Relaxed crystal structures

AlV3O9 (C2/c), relaxed in r2SCAN+rVV10:
{"group": "C2/c", "cell": {"a": 13.715, "b": 6.838, "c": 9.749, "beta": 125.83}, "sites": [["Al", "4c", 0.25, 0.25, 0], ["V", "4e", 0, 0.488, 0.25], ["V", "8f", 0.1257, 0.104, 0.1839], ["O", "4a", 0, 0, 0], ["O", "8f", 0.0752, 0.3361, 0.1956], ["O", "8f", 0.1023, 0.3734, 0.9107], ["O", "8f", 0.1687, 0.0334, 0.8504], ["O", "8f", 0.2372, 0.1298, 0.1641]]}

BiTa3O9 (P21/m), relaxed in r2SCAN+rVV10:
{"group": "P2_1/m", "cell": {"a": 5.377, "b": 7.514, "c": 8.203, "beta": 92.47}, "sites": [["Bi", "2e", 0.0361, 0.25, 0.4371], ["Ta", "2a", 0, 0, 0], ["Ta", "4f", 0.4734, 0.0068, 0.7003], ["O", "2e", 0.0915, 0.25, 0.983], ["O", "2e", 0.3492, 0.25, 0.6606], ["O", "2e", 0.4343, 0.25, 0.3099], ["O", "4f", 0.154, 0.5577, 0.7872], ["O", "4f", 0.2668, 0.5389, 0.4675], ["O", "4f", 0.3194, 0.5528, 0.1204]]}

InNb3O9 (P21/m), relaxed in r2SCAN+rVV10:
{"group": "P2_1/m", "cell": {"a": 5.098, "b": 7.37, "c": 8.233, "beta": 91.82}, "sites": [["In", "2e", 0.0257, 0.25, 0.438], ["Nb", "2a", 0, 0, 0], ["Nb", "4f", 0.4754, 0.0097, 0.6975], ["O", "2e", 0.112, 0.25, 0.9758], ["O", "2e", 0.3164, 0.25, 0.6486], ["O", "2e", 0.398, 0.25, 0.3148], ["O", "4f", 0.1447, 0.5704, 0.7829], ["O", "4f", 0.2547, 0.5537, 0.4688], ["O", "4f", 0.3331, 0.5637, 0.1174]]}
